Relaxed crystal structures

Ru5Rh4 (I4/mmm), relaxed in r2SCAN:
{"group": "I4/mmm", "cell": {"a": 8.038, "c": 3.791}, "sites": [["Ru", "2a", 0, 0, 0], ["Ru", "8h", 0.3354, 0.3354, 0], ["Rh", "8i", 0.3288, 0, 0]]}

Ni4Cu5 (I4/mmm), relaxed in r2SCAN:
{"group": "I4/mmm", "cell": {"a": 7.461, "c": 3.551}, "sites": [["Ni", "8i", 0.3397, 0, 0], ["Cu", "2a", 0, 0, 0], ["Cu", "8h", 0.3325, 0.3325, 0]]}

Ni4Cu5 (I4/mmm), relaxed in PBEsol:
{"group": "I4/mmm", "cell": {"a": 7.45, "c": 3.514}, "sites": [["Ni", "8i", 0.3383, 0, 0], ["Cu", "2a", 0, 0, 0], ["Cu", "8h", 0.3324, 0.3324, 0]]}

Rh4Pt5 (I4/mmm), no spin, relaxed in r2SCAN:
{"group": "I4/mmm", "cell": {"a": 8.236, "c": 3.872}, "sites": [["Rh", "8h", 0.3338, 0.3338, 0], ["Pt", "2a", 0, 0, 0], ["Pt", "8i", 0.3302, 0, 0]]}

Ta5Mo4 (I4/mmm), relaxed in r2SCAN:
{"group": "I4/mmm", "cell": {"a": 9.708, "c": 3.213}, "sites": [["Ta", "2a", 0, 0, 0], ["Ta", "8i", 0.3252, 0, 0], ["Mo", "8h", 0.3311, 0.3311, 0]]}

V4Ni5 (I4/mmm), no spin, relaxed in r2SCAN:
{"group": "I4/mmm", "cell": {"a": 7.908, "c": 3.317}, "sites": [["V", "8i", 0.3262, 0, 0], ["Ni", "2a", 0, 0, 0], ["Ni", "8h", 0.3367, 0.3367, 0]]}
